Relaxed crystal structures

NiSeI (Pmmn), relaxed in r2SCAN+rVV10:
{"group": "Pmmn", "origin": 2, "cell": {"a": 3.609, "b": 4.957, "c": 8.245}, "sites": [["Ni", "2a", 0.25, 0.25, 0.1174], ["Se", "2b", 0.25, 0.75, 0.0716], ["I", "2b", 0.25, 0.75, 0.66]]}

YHI (R-3m), relaxed in r2SCAN+rVV10:
{"group": "R-3m", "cell": {"a": 3.943, "c": 31}, "sites": [["Y", "6c", 0, 0, 0.376], ["H", "6c", 0, 0, 0.3052], ["I", "6c", 0, 0, 0.1098]]}

YCI (C2/m), relaxed in r2SCAN+rVV10:
{"group": "C2/m", "cell": {"a": 7.242, "b": 3.893, "c": 10.47, "beta": 93.72}, "sites": [["Y", "4i", 0.645, 0, 0.1321], ["C", "4i", 0.9234, 0, 0.031], ["I", "4i", 0.3261, 0, 0.3325]]}

YGaI (P-3m1), relaxed in r2SCAN+rVV10:
{"group": "P-3m1", "cell": {"a": 4.158, "c": 11.462}, "sites": [["Y", "2c", 0, 0, 0.1756], ["Ga", "2d", "1/3", "2/3", -0.0287], ["I", "2d", "1/3", "2/3", 0.3501]]}

NaTlI (P4/nmm), relaxed in r2SCAN+rVV10:
{"group": "P4/nmm", "origin": 2, "cell": {"a": 4.506, "c": 9.674}, "sites": [["Tl", "2a", 0.75, 0.25, 0], ["Na", "2c", 0.25, 0.25, 0.3354], ["I", "2c", 0.25, 0.25, 0.6662]]}

NaTlI (Cmcm), relaxed in r2SCAN+rVV10:
{"group": "Cmcm", "cell": {"a": 4.368, "b": 39.056, "c": 4.592}, "sites": [["I", "4c", 0, 0.1264, 0.25], ["Na", "4c", 0, 0.2086, 0.25], ["I", "4c", 0, 0.2909, 0.25], ["Na", "4c", 0, 0.3724, 0.25], ["Tl", "4c", 0, 0.9656, 0.25], ["Tl", "4c", 0, 0.5381, 0.25]]}

NaHgI (Cmcm), relaxed in r2SCAN+rVV10:
{"group": "Cmcm", "cell": {"a": 4.445, "b": 37.421, "c": 4.432}, "sites": [["I", "4c", 0, 0.1212, 0.25], ["Na", "4c", 0, 0.207, 0.25], ["I", "4c", 0, 0.293, 0.25], ["Na", "4c", 0, 0.3791, 0.25], ["Hg", "4c", 0, 0.9647, 0.25], ["Hg", "4c", 0, 0.5353, 0.25]]}

LiMgI (Cmcm), relaxed in r2SCAN+rVV10:
{"group": "Cmcm", "cell": {"a": 4.208, "b": 35.987, "c": 4.315}, "sites": [["I", "4c", 0, 0.1259, 0.25], ["Li", "4c", 0, 0.208, 0.25], ["I", "4c", 0, 0.291, 0.25], ["Li", "4c", 0, 0.3717, 0.25], ["Mg", "4c", 0, 0.0346, 0.25], ["Mg", "4c", 0, 0.4711, 0.25]]}

LiInI (Cmcm), relaxed in r2SCAN+rVV10:
{"group": "Cmcm", "cell": {"a": 4.216, "b": 38.857, "c": 4.186}, "sites": [["I", "4c", 0, 0.1331, 0.25], ["Li", "4c", 0, 0.2087, 0.25], ["I", "4c", 0, 0.288, 0.25], ["Li", "4c", 0, 0.3616, 0.25], ["In", "4c", 0, 0.0365, 0.25], ["In", "4c", 0, 0.4654, 0.25]]}

LiInI (C2/m), relaxed in r2SCAN+rVV10:
{"group": "C2/m", "cell": {"a": 5.951, "b": 5.911, "c": 19.693, "beta": 98.59}, "sites": [["I", "4i", 0.1337, 0, 0.7667], ["Li", "4i", 0.2096, 0, 0.9175], ["I", "4i", 0.2874, 0, 0.0761], ["Li", "4i", 0.3614, 0, 0.2232], ["In", "4i", 0.3446, 0, 0.4284], ["In", "4i", 0.8399, 0, 0.4232]]}

LiInI (C2/m), relaxed in r2SCAN+rVV10:
{"group": "C2/m", "cell": {"a": 5.962, "b": 5.909, "c": 19.768, "beta": 99.01}, "sites": [["I", "4i", 0.1289, 0, 0.767], ["Li", "4i", 0.2066, 0, 0.917], ["I", "4i", 0.2895, 0, 0.0757], ["Li", "4i", 0.3653, 0, 0.2218], ["In", "8j", 0.0844, 0.2507, 0.4262]]}

LiInI (C2/m), relaxed in r2SCAN:
{"group": "C2/m", "cell": {"a": 6.004, "b": 5.938, "c": 20.392, "beta": 98.29}, "sites": [["I", "4i", 0.1371, 0, 0.7703], ["Li", "4i", 0.2089, 0, 0.9158], ["I", "4i", 0.2866, 0, 0.0747], ["Li", "4i", 0.3563, 0, 0.2158], ["In", "4i", 0.343, 0, 0.4298], ["In", "4i", 0.8407, 0, 0.4265]]}

LiTlI (P4/nmm), relaxed in r2SCAN:
{"group": "P4/nmm", "origin": 2, "cell": {"a": 4.06, "c": 21.692}, "sites": [["Li", "2c", 0.25, 0.25, 0.092], ["Li", "2c", 0.25, 0.25, 0.793], ["Tl", "2c", 0.25, 0.25, 0.4552], ["Tl", "2c", 0.25, 0.25, 0.6244], ["I", "2c", 0.25, 0.25, 0.2259], ["I", "2c", 0.25, 0.25, 0.9249]]}

LiInI (I4/mmm), relaxed in r2SCAN:
{"group": "I4/mmm", "cell": {"a": 4.208, "c": 40.26}, "sites": [["I", "4e", 0, 0, 0.1349], ["Li", "4e", 0, 0, 0.2081], ["I", "4e", 0, 0, 0.2876], ["Li", "4e", 0, 0, 0.3588], ["In", "4e", 0, 0, 0.0394], ["In", "4e", 0, 0, 0.4635]]}

LiInI (P-1), relaxed in r2SCAN+rVV10:
{"group": "P-1", "cell": {"a": 4.214, "b": 4.187, "c": 19.639, "alpha": 96.59, "beta": 96.34, "gamma": 89.97}, "sites": [["I", "2i", 0.1281, 0.1238, 0.7655], ["Li", "2i", 0.2074, 0.2053, 0.9167], ["I", "2i", 0.2891, 0.2909, 0.0761], ["Li", "2i", 0.3665, 0.3703, 0.2234], ["In", "2i", 0.226, 0.458, 0.4305], ["In", "2i", 0.7227, 0.956, 0.427]]}

LiInI (C2/m), relaxed in r2SCAN:
{"group": "C2/m", "cell": {"a": 6.207, "b": 6.176, "c": 21.42, "beta": 101.76}, "sites": [["I", "4i", 0.0858, 0, 0.7667], ["I", "4i", 0.3057, 0, 0.0793], ["Li", "8j", 0.1099, 0.2501, 0.1562], ["In", "4i", 0.3273, 0, 0.4313], ["In", "4i", 0.826, 0, 0.4314]]}

LiInI (P-1), relaxed in r2SCAN:
{"group": "P-1", "cell": {"a": 4.216, "b": 4.239, "c": 20.339, "alpha": 96.67, "beta": 96.19, "gamma": 89.99}, "sites": [["I", "2i", 0.1296, 0.1213, 0.7694], ["Li", "2i", 0.2062, 0.2028, 0.9154], ["I", "2i", 0.2889, 0.2918, 0.0748], ["Li", "2i", 0.3635, 0.3709, 0.2164], ["In", "2i", 0.2196, 0.4618, 0.4319], ["In", "2i", 0.7176, 0.9607, 0.4299]]}

LiInI (I4/mmm), relaxed in r2SCAN+rVV10:
{"group": "I4/mmm", "cell": {"a": 4.26, "c": 55.096}, "sites": [["In", "4c", 0, 0.5, 0], ["In", "4e", 0, 0, 0.049], ["In", "4e", 0, 0, 0.4521], ["I", "4e", 0, 0, 0.115], ["Li", "4e", 0, 0, 0.1683], ["I", "4e", 0, 0, 0.223], ["Li", "4e", 0, 0, 0.2764], ["I", "4e", 0, 0, 0.3305], ["Li", "4e", 0, 0, 0.3825]]}

LiInI (P4/nmm), relaxed in r2SCAN+rVV10:
{"group": "P4/nmm", "origin": 2, "cell": {"a": 4.07, "c": 29.498}, "sites": [["I", "2c", 0.25, 0.25, 0.2621], ["Li", "2c", 0.25, 0.25, 0.1617], ["I", "2c", 0.25, 0.25, 0.0524], ["Li", "2c", 0.25, 0.25, 0.9515], ["I", "2c", 0.25, 0.25, 0.8445], ["Li", "2c", 0.25, 0.25, 0.7472], ["In", "2c", 0.25, 0.25, 0.6336], ["In", "2c", 0.25, 0.25, 0.5269], ["In", "2c", 0.25, 0.25, 0.4204]]}

LuCI (C2/m), relaxed in r2SCAN+rVV10:
{"group": "C2/m", "cell": {"a": 7.085, "b": 3.784, "c": 10.438, "beta": 100.08}, "sites": [["Lu", "4i", 0.4003, 0, 0.1288], ["C", "4i", 0.0896, 0, 0.0327], ["I", "4i", 0.7926, 0, 0.329]]}

LuCI (P21/c), relaxed in r2SCAN+rVV10:
{"group": "P2_1/c", "cell": {"a": 10.24, "b": 4.017, "c": 6.825, "beta": 87.98}, "sites": [["Lu", "4e", 0.1264, 0.5684, 0.1741], ["C", "4e", 0.0277, 0.1268, 0.0447], ["I", "4e", 0.3286, 0.0234, 0.3386]]}
